Relaxed structures: amorphous SiO2/HfO2 with an oxide layer of 75% Ti and 25% Ba

Each slab has the added oxide between SiO2 below and HfO2 above. Learned potentials melted, quenched and relaxed it. DFT then relaxed only its middle, for up to 12 steps.

A slab (Ba2Hf24O110Si24Ti6), relaxed in r2SCAN:
166
Lattice="10.5 0 0 0 10.5 0 0 0 29" pbc="T T F"
O 3.003 5.303 5.16
O 2.218 7.992 5.194
O 0.328 6.162 5.394
O 0.389 10.054 5.431
O 3.007 0.001 5.723
O 3.948 2.685 5.714
Si 1.937 6.441 5.699
O 8.006 0.011 5.852
O 5.602 4.932 5.941
O 9.13 8.247 5.92
Si 4.059 4.326 6.006
Si 1.809 9.397 5.956
O 8.254 5.712 6.158
Si 9.46 9.825 6.215
Si 9.542 6.713 6.271
Si 3.913 1.186 6.433
O 5.473 0.71 6.589
Si 6.841 5.403 6.938
Si 6.946 0.243 7.095
O 2.064 6.485 7.324
O 3.537 4.511 7.487
O 1.465 8.93 7.519
O 9.767 10.467 7.705
O 6.519 6.773 7.761
O 10.076 6.903 7.798
O 3.166 1.264 7.878
O 7.665 1.368 8.046
O 7.048 4.171 7.993
O 6.835 9.361 7.965
Si 1.074 7.456 8.159
Si 9.141 1.09 8.721
Si 6.793 7.977 8.82
O 10.055 2.446 8.956
Si 3.312 4.27 9.057
Si 3.097 0.377 9.245
O 2.034 3.337 9.348
O 3.196 9.226 9.304
Si 6.308 4.004 9.442
O 4.747 3.608 9.451
O 1.223 7.385 9.737
O 8.175 7.793 9.67
O 1.657 0.846 9.806
Si 0.921 2.319 9.89
O 3.075 5.594 9.934
O 5.577 8.202 9.851
O 4.512 0.422 10.17
O 8.928 0.56 10.251
O 6.469 5.393 10.306
O 6.951 2.846 10.391
Si 4.458 9.255 10.365
Si 1.718 6.161 10.697
O 0.61 5.144 11.121
Si 8.442 8.07 11.246
O 0.481 2.268 11.462
O 7.513 9.395 11.575
Si 8.317 0.287 11.693
O 9.942 8.434 11.782
Si 6.748 5.72 11.866
O 4.226 8.822 11.899
Si 6.672 2.857 11.98
O 2.319 6.837 12.084
O 7.963 6.764 12.065
O 2.878 1.929 12.404
O 7.49 1.507 12.474
O 7.295 4.287 12.542
Si 1.349 1.48 12.623
O 5.235 2.802 12.611
O 1.276 10.337 12.592
O 5.49 6.264 12.708
Ti 3.878 7.299 12.828
O 9.335 0.111 12.956
Si 0.004 9.415 12.985
Si 3.77 2.895 13.377
O 3.301 4.398 13.546
Ba 0.792 4.873 13.626
O 0.812 2.135 13.998
O 7.242 9.6 14.303
O 0.128 8.662 14.39
Ti 7.805 0.851 14.54
O 3.42 7.784 14.476
O 3.896 2.17 14.825
Ba 6.337 4.72 15.132
O 6.522 1.828 15.208
O 9.232 1.355 15.419
O 8.587 7.332 15.634
Ti 7.213 8.498 15.702
Ti 0.477 1.838 15.836
O 1.08 6.43 15.901
O 5.773 7.368 16.024
Ti 10.369 7.748 16.04
O 4.86 10.012 16.033
O 1.497 0.402 16.096
O 1.06 3.586 16.321
Hf 4.035 8.293 16.269
Hf 4.811 1.491 16.401
O 8.438 4.4 16.366
O 7.9 9.708 16.887
O 5.104 3.541 17.134
O 0.16 8.859 17.513
Hf 1.272 5.096 17.553
O 3.287 6.476 17.682
O 10.38 1.324 17.839
O 10.021 6.461 17.844
O 6.368 1.19 17.942
O 3.221 1.298 17.882
O 3.025 9.014 17.923
Hf 8.556 5.015 18.115
Hf 1.504 10.466 18.072
O 6.585 5.846 18.201
Hf 4.628 5.009 18.35
Ti 7.322 10.134 18.51
O 2.734 4.123 18.646
O 10.43 4.072 18.742
O 5.919 8.984 18.706
O 8.089 3.437 19.302
Hf 9.888 2.302 19.443
Hf 10.157 7.812 19.403
O 8.359 8.775 19.422
Hf 3.217 2.369 19.546
Hf 2.881 7.684 19.456
Hf 6.429 2.358 19.559
Hf 6.713 7.373 19.555
O 1.356 6.435 19.797
O 1.288 9.036 19.766
O 8.176 0.973 19.911
O 1.377 1.371 19.91
O 4.946 3.716 19.85
O 4.737 6.605 19.944
O 8.461 6.335 19.999
O 4.8 1.141 20.089
O 3.072 2.298 21.639
O 6.569 2.298 21.636
O 10.07 2.3 21.637
O 3.073 7.545 21.623
O 6.576 7.549 21.622
O 10.079 7.546 21.62
O 3.076 5.016 21.822
O 6.574 5.019 21.815
O 10.075 5.018 21.82
O 3.074 10.271 21.827
O 6.573 10.272 21.831
O 10.076 10.272 21.824
Hf 1.324 0.887 22.119
Hf 4.823 0.887 22.123
Hf 8.325 0.887 22.12
Hf 1.326 6.133 22.103
Hf 4.825 6.135 22.102
Hf 8.325 6.136 22.101
Hf 3.075 3.551 23.221
Hf 6.574 3.554 23.216
Hf 10.072 3.552 23.218
Hf 3.074 8.794 23.211
Hf 6.575 8.796 23.212
Hf 10.076 8.795 23.208
O 1.32 2.253 23.593
O 4.825 2.256 23.596
O 8.322 2.258 23.592
O 1.325 4.696 23.636
O 4.826 4.7 23.637
O 8.321 4.702 23.635
O 1.324 7.497 23.579
O 4.828 7.503 23.574
O 8.327 7.503 23.574
O 1.324 9.939 23.64
O 4.821 9.943 23.646
O 8.327 9.944 23.641

A slab (Ba2Hf24O110Si24Ti6), relaxed in r2SCAN:
166
Lattice="10.5 0 0 0 10.5 0 0 0 29" pbc="T T F"
O 7.656 1.917 5.329
O 2.867 2.865 5.293
O 5.545 3.432 5.26
O 0.218 3.483 5.255
O 0.972 0.906 5.392
O 0.403 8.743 5.449
O 8.999 10.304 5.448
O 10.279 6.094 5.566
O 8.203 4.44 5.665
Si 1.363 2.436 5.782
Si 7.058 3.302 5.877
Si 9.795 4.607 6.016
O 2.228 7.192 5.978
Si 0.024 10.211 5.97
Si 4.264 2.882 6.139
Si 7.805 0.562 6.193
Si 0.621 7.326 6.189
O 6.435 10.212 6.189
O 4.045 9.175 6.439
O 4.459 1.349 6.668
Si 3.308 7.849 6.987
Si 5.028 10.358 6.972
O 4.31 6.599 7.277
O 1.403 2.57 7.404
O 6.815 3.069 7.448
O 4.238 3.925 7.397
O 10.083 4.404 7.627
O 0.079 10.281 7.607
O 8.265 0.832 7.739
O 2.075 5.135 7.809
O 0.199 7.421 7.773
Si 3.682 5.298 8.03
Si 1.043 3.939 8.203
O 2.537 8.238 8.376
O 5.268 10.115 8.551
Si 9.358 0.05 8.66
Si 6.946 3.375 9.015
Si 1.149 7.738 9.056
O 8.706 9.179 9.149
O 6.78 4.966 9.267
O 8.398 2.954 9.605
O 3.965 5.643 9.589
O 5.725 2.587 9.736
O 0.623 3.425 9.703
O 9.957 0.97 9.837
O 1.257 6.419 10.029
O 0.725 8.883 10.138
Si 5.264 9.738 10.121
Si 9.838 2.548 10.222
O 4.497 8.313 10.244
O 7.969 7.012 10.321
Si 8.076 8.6 10.515
Si 7.114 5.691 10.688
Si 4.38 6.763 10.713
O 6.726 9.435 10.763
O 4.675 0.51 10.964
Si 5.096 2.099 11.154
O 5.747 6.239 11.374
O 3.763 2.957 11.566
O 7.851 4.644 11.636
Si 1.69 6.29 11.605
Si 0.22 8.839 11.688
O 9.102 8.853 11.741
O 3.211 6.793 11.821
O 9.743 2.575 11.851
O 1.673 4.743 12.077
O 6.281 2.287 12.244
O 0.755 7.426 12.373
O 0.675 10.151 12.514
Ti 7.927 3.052 12.611
Si 2.673 3.559 12.653
O 1.751 2.276 13.091
Ti 0.184 1.255 13.293
O 8.706 1.192 13.608
O 3.497 4.171 13.901
O 7.943 3.868 14.122
O 0.469 0.642 14.975
Si 7.923 0.782 15.02
O 6.356 1.024 15.075
Ba 3.597 0.909 15.15
O 0.115 3.169 15.454
O 0.059 5.672 15.534
Ba 0.144 8.28 15.509
Ti 3.971 4.49 15.68
Hf 8.845 4.534 15.793
O 8.043 6.408 15.803
O 8.494 10.008 15.822
O 5.036 3.047 15.931
O 8.41 2.122 16.012
O 2.56 5.786 16.233
O 5.108 5.944 16.278
O 2.587 3.294 16.378
O 2.385 9.534 16.387
Ti 10.335 1.613 16.455
Ti 1.077 4.547 16.517
Hf 6.595 2.409 16.92
Ti 6.744 6.303 17.019
O 7.247 4.372 17.066
O 9.924 4.151 17.601
O 6.473 0.55 17.735
O 1.181 1.584 17.671
O 6.835 8.072 17.739
O 9.59 8.339 17.842
O 9.35 0.847 17.961
O 4.264 8.016 18.042
O 3.802 0.957 18.119
O 4.183 4.357 18.123
Hf 3.233 6.265 18.106
Hf 8.064 9.692 18.094
Hf 2.835 9.507 18.244
Hf 2.798 2.769 18.48
O 1.688 4.79 18.463
O 1.768 7.568 18.566
O 6.392 2.698 18.992
O 6.512 6.039 19.08
Hf 5.419 0.824 19.5
Hf 5.634 7.967 19.525
Hf 0.065 8.09 19.514
O 1.292 9.905 19.468
Hf 0.076 1.051 19.558
Hf 10.472 4.319 19.562
Hf 5.513 4.394 19.621
O 6.715 9.67 19.762
O 1.367 2.693 19.88
O 4.136 6.195 20.03
O 9.765 6.203 19.984
O 4.181 9.658 20.011
O 9.314 9.742 20.017
O 4.136 2.667 20.086
O 9.328 2.722 20.065
O 0.082 0.95 21.686
O 5.331 0.949 21.684
O 0.084 4.451 21.687
O 5.333 4.451 21.687
O 0.083 7.949 21.686
O 5.333 7.949 21.687
O 2.804 0.948 21.881
O 8.055 0.947 21.88
O 2.804 4.446 21.881
O 8.055 4.447 21.882
O 2.805 7.945 21.882
O 8.054 7.947 21.882
Hf 3.918 2.696 22.169
Hf 9.17 2.696 22.17
Hf 3.919 6.197 22.171
Hf 9.169 6.198 22.17
Hf 3.918 9.697 22.169
Hf 9.168 9.697 22.169
Hf 1.332 0.945 23.27
Hf 6.582 0.945 23.27
Hf 1.333 4.445 23.272
Hf 6.583 4.445 23.271
Hf 1.333 7.944 23.271
Hf 6.583 7.945 23.27
O 0.036 2.699 23.644
O 5.287 2.699 23.642
O 0.036 6.201 23.646
O 5.286 6.199 23.645
O 0.037 9.699 23.643
O 5.286 9.7 23.643
O 2.478 2.695 23.695
O 7.729 2.695 23.694
O 2.477 6.193 23.694
O 7.727 6.195 23.694
O 2.478 9.695 23.692
O 7.728 9.695 23.692

A slab (Ba2Hf24O110Si24Ti6), relaxed in r2SCAN:
166
Lattice="10.5 0 0 0 10.5 0 0 0 29" pbc="T T F"
O 1.528 5.65 5.199
O 10.086 7.745 5.298
O 4.692 8.739 5.339
O 2.846 0.21 5.447
O 2.357 2.89 5.4
O 7.409 8.107 5.386
O 0.362 1.265 5.474
O 3.949 4.829 5.823
O 2.122 8.178 5.818
Si 0.961 7.053 5.88
O 8.904 10.155 5.868
Si 1.901 1.433 5.962
Si 2.369 4.428 5.953
Si 8.849 8.543 6.019
Si 3.306 9.261 6.046
O 8.444 2.309 6.099
O 6.804 4.389 6.112
Si 5.981 8.136 6.15
Si 9.491 1.085 6.319
Si 5.364 5.053 6.593
O 5.612 6.641 6.633
Si 8.04 3.655 6.923
O 9.398 4.539 7.175
O 1.598 4.3 7.409
O 0.579 6.617 7.397
O 6.166 9.104 7.457
O 1.927 1.31 7.595
O 8.875 8.168 7.593
O 3.611 9.394 7.645
O 9.86 1.13 7.906
Si 0.256 5.11 7.912
O 5.057 4.369 8.024
O 7.438 3.297 8.4
Si 4.966 9.235 8.536
Si 0.757 1.27 8.711
Si 6.117 3.909 9.149
Si 8.977 8.195 9.206
O 5.116 0.005 9.549
O 0.26 5.19 9.524
O 4.93 7.914 9.47
O 1.213 10.467 9.579
O 0.513 2.454 9.743
O 0.032 8.161 9.654
O 8.228 6.884 9.755
O 8.308 9.485 9.946
O 5.411 2.837 10.114
O 6.322 5.204 10.081
Si 1.19 9.035 10.338
O 2.551 8.181 10.393
O 2.805 3.022 10.667
Si 7.603 5.818 10.813
O 8.644 4.553 10.905
Si 4.088 7.937 10.864
Si 10.176 5.058 11.028
Si 1.305 2.706 11.116
Si 5.236 0.085 11.185
Si 4.292 2.83 11.27
Si 8.2 10.028 11.482
O 6.772 0.243 11.644
O 4.438 6.578 11.637
O 4.6 9.205 11.746
O 9.366 0.644 11.773
O 0.498 3.9 11.844
O 4.429 1.33 11.853
O 0.864 9.397 11.888
O 10.105 6.365 11.97
O 1.264 1.522 12.219
O 7.411 6.399 12.301
O 4.381 4.034 12.365
O 2.145 5.862 12.439
Si 0.272 0.251 12.504
Si 3.737 5.519 12.647
O 8.455 8.889 12.597
Ti 8.942 7.194 13.153
Ti 1.91 6.785 14.011
O 2.896 8.313 14.043
O 0.104 0.227 14.112
O 0.184 7.885 14.086
O 3.774 5.846 14.218
Ba 10.459 2.91 14.552
O 8.628 6.466 14.785
O 3.678 0.635 15.013
O 0.877 5.577 15.103
Ti 10.482 9.246 15.291
Ba 6.084 5.974 15.473
Ti 3.47 9.378 15.457
Ti 3.656 2.29 15.836
O 2.031 3.081 15.914
O 5.057 3.389 15.972
O 4.976 8.589 15.968
O 8.883 9.156 15.958
O 8.929 4.224 16.099
Ti 9.908 5.815 16.113
O 1.654 9.014 16.13
O 10.158 7.22 17.384
O 3.591 2.062 17.665
O 10.395 2.245 17.693
O 6.935 7.428 17.672
O 3.464 9.941 17.744
O 7.011 2.246 17.798
O 0.148 4.807 17.767
O 6.87 4.772 17.82
O 3.413 7.429 17.84
O 3.466 4.607 17.925
O 6.901 9.95 17.889
Hf 1.713 3.412 18.036
Hf 8.661 3.405 18.049
Hf 8.595 8.737 18.014
O 10.476 9.832 17.961
Hf 5.285 3.425 18.125
Hf 5.224 8.634 18.067
Hf 1.782 8.709 18.175
Hf 3.513 0.768 19.349
Hf 6.98 0.839 19.344
Hf 10.436 0.849 19.312
Hf 3.431 6.034 19.331
Hf 6.945 6.114 19.334
O 1.753 1.929 19.429
Hf 10.409 6.067 19.352
O 1.56 7.198 19.505
O 5.216 7.191 19.543
O 8.716 7.242 19.506
O 5.203 1.957 19.575
O 8.736 1.955 19.582
O 8.73 4.669 19.703
O 1.67 4.655 19.785
O 5.224 4.688 19.8
O 1.808 9.935 19.801
O 5.145 9.91 19.775
O 8.678 9.946 19.761
O 3.454 5.824 21.45
O 3.453 0.574 21.455
O 6.956 0.576 21.454
O 10.453 0.575 21.453
O 6.954 5.826 21.452
O 10.456 5.823 21.452
O 3.456 3.297 21.649
O 6.956 3.299 21.648
O 10.458 3.297 21.648
O 3.457 8.547 21.65
O 6.956 8.549 21.649
O 10.46 8.548 21.65
Hf 1.707 4.412 21.936
Hf 5.206 4.412 21.936
Hf 8.707 4.412 21.935
Hf 1.709 9.662 21.94
Hf 5.207 9.663 21.939
Hf 8.708 9.662 21.937
Hf 3.457 1.827 23.039
Hf 6.957 1.827 23.037
Hf 10.457 1.825 23.037
Hf 3.456 7.074 23.037
Hf 6.955 7.076 23.036
Hf 10.458 7.075 23.036
O 1.704 0.534 23.409
O 5.206 0.534 23.409
O 8.707 0.53 23.409
O 1.709 5.783 23.406
O 5.205 5.783 23.407
O 8.705 5.78 23.407
O 1.707 2.975 23.466
O 5.207 2.974 23.463
O 8.707 2.971 23.46
O 1.707 8.224 23.468
O 5.206 8.223 23.465
O 8.707 8.22 23.46

A slab (Ba2Hf24O110Si24Ti6), relaxed in r2SCAN:
166
Lattice="10.5 0 0 0 10.5 0 0 0 29" pbc="T T F"
O 2.196 9.582 5.201
O 3.457 1.497 5.341
O 4.907 9.695 5.36
O 2.229 6.995 5.486
O 3.56 4.339 5.584
O 10.252 8.343 5.717
Si 3.481 10.419 5.772
Si 1.383 8.343 5.92
O 7.583 8.795 5.971
Si 3.714 2.834 6.271
Si 2.72 5.62 6.25
Si 6.082 9.27 6.436
O 10.402 2.577 6.481
O 9.355 0.16 6.557
O 1.267 4.969 6.571
Si 9.071 9.065 6.628
O 5.261 2.635 6.791
Si 0.986 3.529 7.245
O 6.335 0.138 7.252
Si 9.438 1.567 7.337
O 5.471 8.047 7.3
O 2.467 2.821 7.367
O 3.37 10.364 7.412
O 7.912 2.169 7.49
O 3.667 6.087 7.497
O 1.453 8.596 7.526
Si 6.341 1.71 7.607
O 9.073 8.654 8.216
Si 4.519 7.212 8.309
Si 2.511 9.425 8.43
O 0.241 3.894 8.618
O 10.253 1.353 8.731
O 9.43 6.233 8.957
O 3.45 8.221 9.02
O 5.845 1.757 9.13
O 5.425 6.471 9.391
Si 9.095 7.705 9.508
O 1.788 10.314 9.535
Si 9.989 4.875 9.656
Si 0.694 0.934 9.98
O 8.72 3.96 10.122
O 7.626 7.775 10.204
O 1.475 2.218 10.592
Si 6.337 6.895 10.648
O 10.248 7.985 10.62
Si 5.456 1.892 10.667
O 4.067 2.708 10.846
O 0.312 5.43 10.96
O 10.309 0.314 11.178
O 6.624 2.81 11.314
Si 7.606 4.068 11.272
O 6.897 5.514 11.288
O 5.346 0.417 11.384
Si 0.518 6.926 11.622
Si 2.696 2.362 11.668
O 2.093 7.276 11.753
O 5.497 7.617 11.801
O 2.989 0.872 12.29
O 4.177 5.462 12.6
Ti 3.737 7.223 12.583
Si 4.356 0.091 12.666
O 8.325 4.097 12.726
Si 10.13 0.494 12.769
O 2.354 3.444 12.826
O 8.754 1.365 12.979
O 10.305 7.039 13.092
O 3.969 9.111 13.213
O 0.793 1.277 13.543
O 9.89 9.59 13.502
Si 8.518 2.803 13.694
O 5.117 0.86 13.907
Ba 7.06 6.416 14.078
Hf 3.456 4.741 14.306
Si 10.172 8.177 14.307
O 3.37 6.865 14.442
O 9.859 3.23 14.49
O 7.194 2.597 14.563
Ti 1.353 2.715 14.574
O 3.306 2.62 14.95
O 1.493 4.541 15.055
O 8.806 7.961 15.121
Si 4.237 1.325 15.212
O 5.305 4.6 15.224
O 1.047 8.278 15.174
O 3.325 0.038 15.523
Hf 3.016 8.615 15.624
Ba 7.681 0.063 15.713
O 8.071 4.863 15.924
Ti 6.685 3.654 16.072
O 5.316 1.76 16.337
O 0.923 2.338 16.338
Hf 9.928 4.009 16.4
O 4.717 7.96 16.585
O 8.371 2.531 16.822
O 0.02 5.608 17.583
O 2.428 8.732 17.646
O 6.137 3.732 17.897
O 7.187 8.987 17.87
O 3.126 0.836 18.038
O 3.117 6.2 18.047
O 10.009 0.718 18.059
O 3.101 3.316 18.104
O 6.55 6.456 18.123
Ti 4.798 7.154 18.215
O 9.936 8.221 18.166
Hf 1.437 1.974 18.328
O 10.137 3.216 18.303
Hf 1.261 7.139 18.293
O 6.795 1.165 18.354
Hf 4.818 2.022 18.395
Ti 8.18 7.53 18.439
Ti 8.571 1.896 18.602
Hf 3.053 9.833 19.407
Hf 6.578 4.796 19.538
O 8.463 5.827 19.511
Hf 10.138 9.815 19.536
Hf 3.122 4.672 19.566
Hf 10.14 4.686 19.63
O 4.774 8.45 19.608
Hf 6.662 10.024 19.564
O 4.829 0.448 19.767
O 1.339 0.453 19.762
O 1.321 5.802 19.844
O 4.839 5.77 19.794
O 8.465 0.461 19.98
O 1.39 3.228 20.033
O 8.264 3.253 19.962
O 1.361 8.425 19.963
O 8.214 8.419 20.047
O 4.869 3.244 20.053
O 3.087 4.349 21.67
O 6.59 4.351 21.669
O 10.088 4.35 21.669
O 3.084 9.597 21.65
O 6.587 9.598 21.652
O 10.088 9.598 21.651
O 3.092 1.824 21.859
O 6.591 1.827 21.861
O 10.089 1.827 21.86
O 3.089 7.072 21.853
O 6.589 7.072 21.852
O 10.088 7.072 21.852
Hf 1.339 8.189 22.135
Hf 4.839 8.189 22.135
Hf 8.339 8.188 22.135
Hf 1.341 2.941 22.155
Hf 4.84 2.941 22.156
Hf 8.34 2.942 22.155
Hf 3.09 0.35 23.238
Hf 6.591 0.352 23.239
Hf 10.09 0.352 23.238
Hf 3.088 5.609 23.249
Hf 6.588 5.609 23.249
Hf 10.089 5.608 23.248
O 1.337 4.316 23.624
O 4.839 4.317 23.623
O 8.338 4.316 23.624
O 1.34 9.564 23.603
O 4.838 9.563 23.602
O 8.342 9.561 23.603
O 1.34 1.502 23.675
O 4.842 1.501 23.677
O 8.34 1.501 23.677
O 1.338 6.758 23.668
O 4.839 6.759 23.67
O 8.338 6.758 23.67

A slab (Ba2Hf24O110Si24Ti6), relaxed in r2SCAN:
166
Lattice="10.5 0 0 0 10.5 0 0 0 29" pbc="T T F"
O 2.8 1.732 5.229
O 3.78 4.45 5.323
O 2.109 9.531 5.462
O 5.702 6.305 5.578
O 2.849 6.98 5.655
Si 3.501 2.99 6.012
Si 4.111 5.93 5.973
O 8.087 7.658 6.048
Si 2.239 0.499 6.16
Si 1.842 8.138 6.304
Si 7.133 6.383 6.45
O 0.204 7.961 6.36
O 4.866 2.257 6.502
O 8.111 5.045 6.45
O 0.777 1.049 6.587
O 9.102 10.183 6.565
Si 9.228 8.556 6.817
O 8.94 2.442 6.875
Si 9.775 1.052 7.174
O 2.535 3.349 7.277
O 3.264 0.193 7.441
Si 8.142 3.76 7.476
O 4.159 5.885 7.597
O 6.579 3.515 7.753
O 2.259 8.384 7.872
Si 5.511 2.351 7.976
O 6.653 6.576 7.992
O 4.837 8.443 8.006
Si 3.508 9.333 8.335
Si 5.133 6.892 8.441
O 8.918 8.432 8.408
O 6.283 1.079 8.622
O 9.939 0.973 8.794
Si 2.794 3.078 8.846
O 4.367 2.756 9.045
O 8.663 4.085 8.986
O 1.884 1.798 9.228
O 2.124 4.281 9.663
O 3.525 9.857 9.892
Si 0.512 1.425 9.95
O 4.908 6.866 10.008
Si 8.661 8.481 9.993
Si 6.857 0.639 10.087
O 7.646 9.74 10.134
Si 8.768 3.199 10.335
O 7.78 1.936 10.505
O 8.201 6.974 10.478
O 10.27 2.715 10.637
O 10.439 5.533 10.784
O 2.337 6.491 10.803
Si 1.501 5.108 10.916
O 9.917 8.745 10.969
O 0.854 0.334 11.064
O 5.626 0.412 11.07
Si 4.025 0.26 11.188
Si 3.908 6.462 11.204
O 3.493 1.782 11.425
O 8.289 4.34 11.513
O 4.369 4.964 11.538
Si 9.057 6.011 11.481
Si 0.219 9.676 12.036
Ti 4.272 3.29 12.19
O 1.812 4.263 12.255
O 6.041 3.009 12.401
O 3.993 7.518 12.395
O 3.65 10.036 12.596
O 1.437 8.788 12.658
Si 7.375 3.791 12.913
O 9.074 6.501 12.959
Si 3.013 8.604 13.095
O 9.819 10.428 13.143
O 8.238 2.678 13.695
O 6.948 5.105 13.679
O 6.954 0.119 13.795
O 3.647 3.433 13.87
Si 2.069 4.176 13.923
Ti 8.463 0.828 14.146
O 2.302 5.673 14.43
O 1.167 3.097 14.594
Hf 7.855 6.842 14.642
O 3.131 8.399 14.675
Ba 2.476 0.953 14.883
O 6.468 8.245 15.062
O 9.305 8.17 15.175
Ba 5.891 3.585 15.695
Ti 6.419 9.949 15.667
Ti 3.022 6.827 15.771
O 4.913 0.449 15.918
O 8.097 0.517 15.941
O 4.455 5.739 16.096
O 7.981 5.677 16.126
O 0.925 10 16.222
Ti 10.497 8.428 16.439
O 1.223 6.915 16.486
O 2.83 1.936 17.613
O 3.406 7.502 17.56
O 6.48 9.771 17.664
O 6.391 1.847 17.825
O 9.733 7.152 17.83
O 9.874 1.76 17.858
O 9.95 4.668 17.947
O 6.378 7.08 17.936
O 9.743 9.665 17.902
O 6.305 4.556 17.952
O 2.615 4.929 17.957
O 2.885 9.992 18.022
Hf 4.559 0.704 18.079
Hf 1.094 0.583 18.16
Hf 8.14 0.686 18.158
Ti 0.926 5.824 18.185
Hf 8.06 5.886 18.166
Hf 4.669 5.979 18.192
Hf 2.795 3.339 19.307
Hf 6.341 3.2 19.433
Hf 9.885 3.223 19.394
O 1.2 7.322 19.354
Hf 2.947 8.502 19.352
Hf 6.373 8.498 19.39
O 4.525 2.15 19.519
Hf 9.811 8.421 19.483
O 1.159 2.115 19.588
O 8.115 2.106 19.637
O 8.096 7.34 19.721
O 4.54 4.64 19.818
O 8.103 4.609 19.821
O 4.613 7.372 19.754
O 1.033 9.859 19.82
O 4.735 9.926 19.755
O 8.073 9.904 19.819
O 1.045 4.652 19.868
O 2.846 3.499 21.509
O 6.346 3.498 21.511
O 9.846 3.5 21.512
O 2.847 8.747 21.509
O 6.346 8.748 21.51
O 9.845 8.749 21.508
O 2.846 0.775 21.705
O 6.347 0.776 21.707
O 9.846 0.776 21.706
O 2.846 6.026 21.707
O 6.348 6.025 21.706
O 9.848 6.027 21.703
Hf 1.096 4.913 21.994
Hf 4.596 4.913 21.994
Hf 8.097 4.912 21.994
Hf 1.095 10.163 21.991
Hf 4.596 10.162 21.994
Hf 8.095 10.164 21.993
Hf 2.847 2.249 23.092
Hf 6.346 2.25 23.094
Hf 9.847 2.249 23.094
Hf 2.847 7.499 23.094
Hf 6.348 7.498 23.093
Hf 9.847 7.498 23.092
O 1.095 1.102 23.517
O 4.596 1.103 23.518
O 8.097 1.104 23.519
O 1.099 3.543 23.466
O 4.592 3.543 23.467
O 8.093 3.545 23.468
O 1.095 6.353 23.519
O 4.597 6.353 23.518
O 8.099 6.352 23.519
O 1.095 8.793 23.465
O 4.596 8.793 23.467
O 8.095 8.793 23.466
